Relaxed surfaces of MgPd3 (Pm-3m)

Miller indices refer to the conventional cell with roughly a = 3.9 Å. A slab's termination, or an adsorbate's site, needn't be the most stable one. Unless it was free, the lattice is the bulk crystal's, which may come from another functional.

A (111) slab (4 Mg and 12 Pd atoms), relaxed in RPBE:
16
Lattice="5.6711 0 0 2.8355 4.9113 0 0 0 21.2656" pbc="T T F"
Pd 1.422 0.821 7.183
Pd 4.249 0.821 7.183
Pd 2.836 3.269 7.183
Mg 5.671 3.274 7.231
Mg 2.836 1.637 9.449
Pd 5.671 1.639 9.489
Pd 4.255 4.092 9.489
Pd 7.087 4.092 9.489
Mg 0 0 11.817
Pd 4.255 2.457 11.777
Pd 7.087 2.457 11.777
Pd 5.671 4.909 11.777
Mg 5.671 3.274 14.035
Pd 1.413 0.816 14.082
Pd 4.258 0.816 14.082
Pd 2.836 3.279 14.082

A (111) slab with H added as an adsorbate (1 H, 12 Mg and 36 Pd atoms), relaxed in RPBE with the first 24 atoms held:
49
Lattice="8.5066 4.9113 0 0 9.8226 0 0 0 21.2656" pbc="T T F"
Pd 1.422 0.821 5.933
Pd 2.836 3.269 5.933
Pd 1.413 5.732 5.933
Pd 4.258 5.732 5.933
Pd 7.084 5.732 5.933
Pd 0 8.18 5.933
Pd 5.671 8.18 5.933
Pd 4.249 10.644 5.933
Pd 7.093 10.644 5.933
Mg 0 3.274 5.981
Mg 5.671 3.274 5.981
Mg 2.836 8.185 5.981
Pd 0 1.639 8.239
Mg 2.836 1.637 8.199
Pd 1.416 4.092 8.239
Pd 4.255 4.092 8.239
Pd 7.087 4.092 8.239
Mg 0 6.548 8.199
Mg 5.671 6.548 8.199
Pd 2.836 6.55 8.239
Pd 1.42 9.003 8.239
Pd 4.252 9.003 8.239
Pd 7.091 9.003 8.239
Pd 5.671 11.462 8.239
Pd 1.422 2.454 10.533
Pd 4.259 2.459 10.532
Pd 0 4.904 10.532
Pd 5.67 4.916 10.533
Pd 1.414 7.364 10.533
Pd 4.247 7.37 10.532
Pd 7.085 7.365 10.533
Pd 2.836 9.827 10.533
Pd 7.092 12.276 10.533
Mg 0 0 10.612
Mg 2.836 4.911 10.569
Mg 5.671 9.823 10.569
Mg 0 3.259 12.796
Pd 2.848 3.282 12.839
Mg 5.685 3.282 12.796
Pd 1.418 5.715 12.839
Pd 4.24 5.737 12.839
Mg 2.822 8.193 12.796
Pd 5.658 8.193 12.839
Pd 4.266 10.648 12.839
Pd 7.089 10.626 12.839
Pd 1.443 0.833 12.901
Pd 7.064 5.744 12.901
Pd 0 8.156 12.901
H 0 0 13.614

A (111) slab with H added as an adsorbate (1 H, 12 Mg and 36 Pd atoms), relaxed in RPBE with the first 24 atoms held:
49
Lattice="8.5066 4.9113 0 0 9.8226 0 0 0 21.2656" pbc="T T F"
Pd 1.422 0.821 5.933
Pd 2.836 3.269 5.933
Pd 1.413 5.732 5.933
Pd 4.258 5.732 5.933
Pd 7.084 5.732 5.933
Pd 0 8.18 5.933
Pd 5.671 8.18 5.933
Pd 4.249 10.644 5.933
Pd 7.093 10.644 5.933
Mg 0 3.274 5.981
Mg 5.671 3.274 5.981
Mg 2.836 8.185 5.981
Pd 0 1.639 8.239
Mg 2.836 1.637 8.199
Pd 1.416 4.092 8.239
Pd 4.255 4.092 8.239
Pd 7.087 4.092 8.239
Mg 0 6.548 8.199
Mg 5.671 6.548 8.199
Pd 2.836 6.55 8.239
Pd 1.42 9.003 8.239
Pd 4.252 9.003 8.239
Pd 7.091 9.003 8.239
Pd 5.671 11.462 8.239
Pd 1.417 2.465 10.529
Pd 0 4.917 10.545
Pd 5.679 4.906 10.529
Pd 1.413 7.364 10.545
Pd 4.245 7.363 10.529
Pd 7.09 7.376 10.529
Pd 2.828 9.817 10.529
Pd 4.262 12.274 10.529
Pd 7.094 12.275 10.545
Mg 0 0.011 10.561
Mg 2.845 4.906 10.561
Mg 5.662 9.817 10.561
Pd 1.41 0.838 12.838
Mg 0 3.28 12.798
Pd 2.857 3.272 12.838
Pd 4.266 5.713 12.838
Pd 7.097 5.749 12.838
Mg 2.831 8.183 12.798
Pd 5.65 8.183 12.838
Pd 4.24 10.624 12.838
Mg 5.676 13.094 12.798
Pd 1.471 5.699 12.89
Pd 0 8.247 12.89
Pd 7.035 10.61 12.89
H 0 6.548 13.454

A (111) slab with H added as an adsorbate (1 H, 12 Mg and 36 Pd atoms), relaxed in RPBE with the first 24 atoms held:
49
Lattice="8.5066 4.9113 0 0 9.8226 0 0 0 21.2656" pbc="T T F"
Pd 1.422 0.821 5.933
Pd 2.836 3.269 5.933
Pd 1.413 5.732 5.933
Pd 4.258 5.732 5.933
Pd 7.084 5.732 5.933
Pd 0 8.18 5.933
Pd 5.671 8.18 5.933
Pd 4.249 10.644 5.933
Pd 7.093 10.644 5.933
Mg 0 3.274 5.981
Mg 5.671 3.274 5.981
Mg 2.836 8.185 5.981
Pd 0 1.639 8.239
Mg 2.836 1.637 8.199
Pd 1.416 4.092 8.239
Pd 4.255 4.092 8.239
Pd 7.087 4.092 8.239
Mg 0 6.548 8.199
Mg 5.671 6.548 8.199
Pd 2.836 6.55 8.239
Pd 1.42 9.003 8.239
Pd 4.252 9.003 8.239
Pd 7.091 9.003 8.239
Pd 5.671 11.462 8.239
Pd 1.418 2.454 10.532
Pd 0.001 4.913 10.535
Pd 5.673 4.916 10.529
Pd 1.415 7.362 10.534
Pd 4.253 7.364 10.531
Pd 7.092 7.369 10.526
Pd 2.834 9.816 10.526
Pd 4.248 12.271 10.529
Pd 7.077 12.283 10.536
Mg 2.837 4.908 10.608
Mg 0 9.818 10.566
Mg 5.673 9.821 10.566
Pd 1.407 0.815 12.82
Mg 5.637 3.291 12.812
Pd 7.106 5.735 12.829
Mg 2.826 8.18 12.79
Pd 5.666 8.192 12.821
Mg 8.504 8.192 12.79
Pd 4.255 10.619 12.829
Pd 7.074 10.648 12.839
Pd 8.49 13.101 12.839
Pd 2.829 3.246 12.896
Pd 1.41 5.731 12.87
Pd 4.271 5.745 12.895
H 3.753 4.379 13.836

A (111) slab with O added as an adsorbate (12 Mg, 1 O and 36 Pd atoms), relaxed in RPBE with the first 24 atoms held:
49
Lattice="8.5066 4.9113 0 0 9.8226 0 0 0 21.2656" pbc="T T F"
Pd 1.422 0.821 5.933
Pd 2.836 3.269 5.933
Pd 1.413 5.732 5.933
Pd 4.258 5.732 5.933
Pd 7.084 5.732 5.933
Pd 0 8.18 5.933
Pd 5.671 8.18 5.933
Pd 4.249 10.644 5.933
Pd 7.093 10.644 5.933
Mg 0 3.274 5.981
Mg 5.671 3.274 5.981
Mg 2.836 8.185 5.981
Pd 0 1.639 8.239
Mg 2.836 1.637 8.199
Pd 1.416 4.092 8.239
Pd 4.255 4.092 8.239
Pd 7.087 4.092 8.239
Mg 0 6.548 8.199
Mg 5.671 6.548 8.199
Pd 2.836 6.55 8.239
Pd 1.42 9.003 8.239
Pd 4.252 9.003 8.239
Pd 7.091 9.003 8.239
Pd 5.671 11.462 8.239
Pd 1.414 2.469 10.544
Pd 4.256 2.456 10.536
Pd 0.003 4.911 10.529
Pd 5.672 4.909 10.536
Pd 1.42 7.364 10.529
Pd 4.239 7.364 10.544
Pd 7.086 7.367 10.523
Pd 2.834 9.825 10.523
Pd 7.083 12.282 10.54
Mg 2.837 4.91 10.581
Mg 0.001 9.819 10.556
Mg 5.675 9.823 10.556
Mg 0.013 3.268 12.802
Pd 1.433 5.721 12.836
Pd 7.142 5.749 12.815
Pd 0.027 8.175 12.831
Mg 2.847 8.177 12.802
Pd 5.693 8.216 12.814
Pd 1.403 10.607 12.814
Pd 4.264 10.586 12.815
Pd 7.111 10.623 12.831
Pd 2.796 3.187 12.862
Pd 4.309 5.808 12.862
Mg 5.737 13.059 12.904
O 4.269 4.084 13.939

A (111) slab with O added as an adsorbate (12 Mg, 1 O and 36 Pd atoms), relaxed in RPBE with the first 24 atoms held:
49
Lattice="8.5066 4.9113 0 0 9.8226 0 0 0 21.2656" pbc="T T F"
Pd 1.422 0.821 5.933
Pd 2.836 3.269 5.933
Pd 1.413 5.732 5.933
Pd 4.258 5.732 5.933
Pd 7.084 5.732 5.933
Pd 0 8.18 5.933
Pd 5.671 8.18 5.933
Pd 4.249 10.644 5.933
Pd 7.093 10.644 5.933
Mg 0 3.274 5.981
Mg 5.671 3.274 5.981
Mg 2.836 8.185 5.981
Pd 0 1.639 8.239
Mg 2.836 1.637 8.199
Pd 1.416 4.092 8.239
Pd 4.255 4.092 8.239
Pd 7.087 4.092 8.239
Mg 0 6.548 8.199
Mg 5.671 6.548 8.199
Pd 2.836 6.55 8.239
Pd 1.42 9.003 8.239
Pd 4.252 9.003 8.239
Pd 7.091 9.003 8.239
Pd 5.671 11.462 8.239
Pd 1.413 2.466 10.533
Pd 4.254 2.463 10.512
Pd 0 4.921 10.523
Pd 5.679 4.911 10.525
Pd 4.252 7.374 10.512
Pd 7.094 7.377 10.533
Pd 2.828 9.822 10.525
Mg 0 0.003 10.566
Mg 2.836 4.914 10.566
Pd 1.428 7.355 10.558
Mg 5.67 9.825 10.566
Pd 7.079 12.266 10.558
Pd 2.885 3.292 12.815
Mg 5.664 3.295 12.813
Pd 7.076 5.722 12.829
Pd 4.253 5.766 12.808
Pd 0 8.241 12.829
Mg 2.843 8.206 12.813
Pd 5.621 8.203 12.815
Pd 1.43 10.633 12.829
Pd 4.254 10.677 12.808
Mg 0 3.193 12.869
Pd 1.48 5.761 12.908
Pd 7.026 10.672 12.908
O 0 4.831 13.963
